Relaxed structures from a DFT study of tBuCOOH adsorbed on bare monoclinic WO3(001)

They can include metastable forms and reference structures, such as a clean host or a free molecule. Learned potentials proposed many of the starting structures, and made any amorphous part.

A slab (C5H10O98W32), relaxed in r2SCAN+rVV10 with the first 64 atoms held:
145
Lattice="10.4162 0 0 -0.0416 10.4161 0 0 0 37" pbc="T T F"
O 4.424 1.112 5
O 9.318 1.441 5.007
O 9.612 6.32 5
O 4.089 6.649 5.007
W 4.149 1.048 6.661
W 9.277 1.123 6.662
O 8.126 4.812 6.746
O 2.88 4.854 6.699
W 4.048 6.331 6.662
W 9.336 6.256 6.661
O 2.897 10.02 6.746
O 8.067 10.062 6.699
O 2.665 2.281 6.782
O 5.561 5.127 6.781
O 7.852 7.489 6.782
O 0.332 10.335 6.781
O 7.856 2.3 7.171
O 0.109 2.528 7.24
O 5.28 2.561 7.194
O 0.368 5.108 7.168
O 2.628 7.508 7.171
O 5.297 7.737 7.24
O 0.051 7.769 7.194
O 5.555 10.316 7.168
W 1.564 3.659 7.407
W 6.673 3.763 7.408
W 6.751 8.867 7.407
W 1.444 8.971 7.408
O 9.296 0.739 8.964
O 3.805 1.02 8.976
O 4.067 5.947 8.964
O 8.992 6.228 8.976
O 1.916 3.687 9.095
O 6.723 4.072 9.104
O 7.103 8.895 9.095
O 1.494 9.28 9.104
W 4.215 0.994 10.665
W 9.344 1.102 10.664
O 0.459 2.131 10.727
O 5.624 2.179 10.667
O 8.207 2.538 10.728
O 0.05 4.708 10.725
W 9.402 6.202 10.665
W 4.115 6.31 10.664
O 5.646 7.339 10.727
O 0.395 7.387 10.667
O 2.978 7.746 10.728
O 5.237 9.916 10.725
O 3.039 2.491 11.233
O 5.211 4.751 11.222
O 2.626 5.152 11.223
O 8.226 7.699 11.233
O -0.018 9.959 11.222
O 7.813 10.36 11.223
W 1.601 3.622 11.293
W 6.707 3.693 11.293
O 7.883 5.107 11.284
W 6.788 8.83 11.293
W 1.478 8.902 11.293
O 2.654 10.315 11.284
O 4.554 1.029 12.857
O 9.432 1.367 12.868
O 9.741 6.237 12.857
O 4.203 6.575 12.868
O 6.737 3.246 12.976
O 1.203 3.6 12.988
O 1.514 8.45 12.975
O 6.386 8.802 12.986
W 9.475 0.915 14.545
W 4.141 0.994 14.547
W 9.325 6.197 14.547
O 8.251 9.925 14.542
O 2.719 2.143 14.594
O 3.061 4.734 14.588
O 8.319 4.666 14.591
O 5.74 5.083 14.62
W 4.248 6.136 14.563
O 7.904 7.342 14.603
O 3.09 9.882 14.601
O 0.519 10.287 14.578
O 7.969 2.073 15.118
O 5.293 2.494 15.126
O 0.472 5.125 15.129
O 2.744 7.304 15.136
O 0.065 7.697 15.119
O 5.667 10.341 15.118
O 0.129 2.44 15.167
W 6.827 3.501 15.167
W 1.532 3.629 15.176
O 5.325 7.658 15.181
W 1.589 8.717 15.162
W 6.727 8.847 15.175
O 9.502 0.496 16.706
O 3.806 0.937 16.723
O 8.984 6.139 16.73
O 4.271 5.783 16.796
O 1.93 3.57 16.867
O 6.907 3.892 16.861
O 7.155 8.839 16.861
O 1.616 9.135 16.857
W 9.536 0.812 18.403
W 4.185 0.997 18.405
W 9.363 6.193 18.413
O 5.672 2.07 18.507
W 4.325 6.056 18.515
O 0.421 7.283 18.524
O 3.077 7.579 18.484
O 8.36 2.316 18.561
O 5.715 7.29 18.586
O 0.494 2.027 18.666
O 0.129 4.708 18.669
O 5.327 9.935 18.686
O 5.416 4.636 19.008
O 2.783 5.012 19.01
O 0.148 9.864 19.041
O 3.115 2.358 19.058
W 6.959 3.458 19.103
O 8.29 7.562 19.061
W 1.726 8.684 19.063
O 2.817 10.2 19.113
O 8.006 10.249 19.088
W 1.584 3.592 19.153
O 8.066 4.973 19.153
W 6.777 8.806 19.16
O 6.913 3.053 20.746
O 4.226 6.521 20.666
O 1.702 8.304 20.735
O 1.352 3.548 20.829
O 6.508 8.725 20.827
H 4.567 3.901 21.349
H 6.562 5.667 21.28
C 4.088 6.438 21.895
H 2.588 7.59 21.856
C 4.478 4.111 22.415
C 6.418 5.75 22.356
O 3.155 7.096 22.517
H 3.438 3.967 22.713
C 4.951 5.542 22.747
H 6.76 6.738 22.667
H 7.032 4.992 22.842
H 5.104 3.399 22.955
C 4.76 5.815 24.237
H 3.731 5.64 24.549
H 5.025 6.842 24.489
H 5.41 5.145 24.802

A slab (C5H10O98W32), relaxed in r2SCAN+rVV10 with the first 64 atoms held:
145
Lattice="10.4162 0 0 -0.0416 10.4161 0 0 0 37" pbc="T T F"
O 4.424 1.112 5
O 9.318 1.441 5.007
O 9.612 6.32 5
O 4.089 6.649 5.007
W 4.149 1.048 6.661
W 9.277 1.123 6.662
O 8.126 4.812 6.746
O 2.88 4.854 6.699
W 4.048 6.331 6.662
W 9.336 6.256 6.661
O 2.897 10.02 6.746
O 8.067 10.062 6.699
O 2.665 2.281 6.782
O 5.561 5.127 6.781
O 7.852 7.489 6.782
O 0.332 10.335 6.781
O 7.856 2.3 7.171
O 0.109 2.528 7.24
O 5.28 2.561 7.194
O 0.368 5.108 7.168
O 2.628 7.508 7.171
O 5.297 7.737 7.24
O 0.051 7.769 7.194
O 5.555 10.316 7.168
W 1.564 3.659 7.407
W 6.673 3.763 7.408
W 6.751 8.867 7.407
W 1.444 8.971 7.408
O 9.296 0.739 8.964
O 3.805 1.02 8.976
O 4.067 5.947 8.964
O 8.992 6.228 8.976
O 1.916 3.687 9.095
O 6.723 4.072 9.104
O 7.103 8.895 9.095
O 1.494 9.28 9.104
W 4.215 0.994 10.665
W 9.344 1.102 10.664
O 0.459 2.131 10.727
O 5.624 2.179 10.667
O 8.207 2.538 10.728
O 0.05 4.708 10.725
W 9.402 6.202 10.665
W 4.115 6.31 10.664
O 5.646 7.339 10.727
O 0.395 7.387 10.667
O 2.978 7.746 10.728
O 5.237 9.916 10.725
O 3.039 2.491 11.233
O 5.211 4.751 11.222
O 2.626 5.152 11.223
O 8.226 7.699 11.233
O -0.018 9.959 11.222
O 7.813 10.36 11.223
W 1.601 3.622 11.293
W 6.707 3.693 11.293
O 7.883 5.107 11.284
W 6.788 8.83 11.293
W 1.478 8.902 11.293
O 2.654 10.315 11.284
O 4.554 1.029 12.857
O 9.432 1.367 12.868
O 9.741 6.237 12.857
O 4.203 6.575 12.868
O 6.734 3.25 12.977
O 1.204 3.594 12.989
O 1.51 8.455 12.976
O 6.388 8.8 12.987
W 9.467 0.92 14.547
W 4.146 0.987 14.548
W 9.331 6.193 14.548
O 8.251 9.928 14.541
O 2.721 2.136 14.606
O 3.063 4.728 14.576
O 8.318 4.667 14.597
O 5.741 5.085 14.623
W 4.24 6.135 14.563
O 7.909 7.342 14.607
O 3.09 9.881 14.601
O 0.513 10.292 14.597
O 7.964 2.082 15.115
O 5.292 2.494 15.128
O 0.481 5.124 15.121
O 2.742 7.304 15.129
O 0.065 7.697 15.124
O 5.673 10.341 15.113
O 0.128 2.443 15.171
W 6.818 3.509 15.173
W 1.536 3.623 15.175
O 5.326 7.659 15.183
W 1.585 8.721 15.169
W 6.73 8.84 15.174
O 9.465 0.527 16.717
O 3.828 0.913 16.738
O 9.003 6.123 16.725
O 4.252 5.787 16.771
O 1.939 3.572 16.867
O 6.888 3.891 16.872
O 7.162 8.84 16.86
O 1.623 9.134 16.861
W 9.508 0.857 18.41
W 4.204 0.966 18.421
W 9.388 6.174 18.405
O 5.677 2.056 18.538
W 4.287 6.135 18.481
O 0.44 7.273 18.523
O 3.079 7.57 18.515
O 0.501 2.023 18.649
O 8.343 2.329 18.606
O 5.741 7.267 18.559
O 0.132 4.69 18.663
O 5.338 9.906 18.698
O 2.789 5.003 19.022
O 8.319 7.559 19.044
O 3.123 2.338 19.066
W 6.913 3.506 19.121
O 5.365 4.637 19.05
O 8.057 4.985 19.144
W 1.668 8.719 19.115
O 0.136 9.88 19.053
O 2.832 10.181 19.149
O 8.007 10.245 19.104
W 1.609 3.581 19.151
W 6.812 8.787 19.16
H 4.593 4.287 20.693
O 4.253 6.553 20.685
O 6.855 3.135 20.773
O 1.354 3.529 20.823
O 1.633 8.313 20.759
O 6.554 8.676 20.826
O 4.344 4.524 21.613
C 4.18 5.822 21.682
H 3.453 8.372 22.38
H 1.736 6.52 22.548
H 5.117 8.11 22.912
C 3.853 6.347 23.055
C 4.075 7.856 23.109
H 2.184 4.94 23.227
C 2.363 6.014 23.283
H 5.776 5.809 23.927
H 4.536 4.56 24.109
C 4.713 5.634 24.105
H 3.811 8.214 24.105
H 2.081 6.368 24.276
H 4.463 6.032 25.089
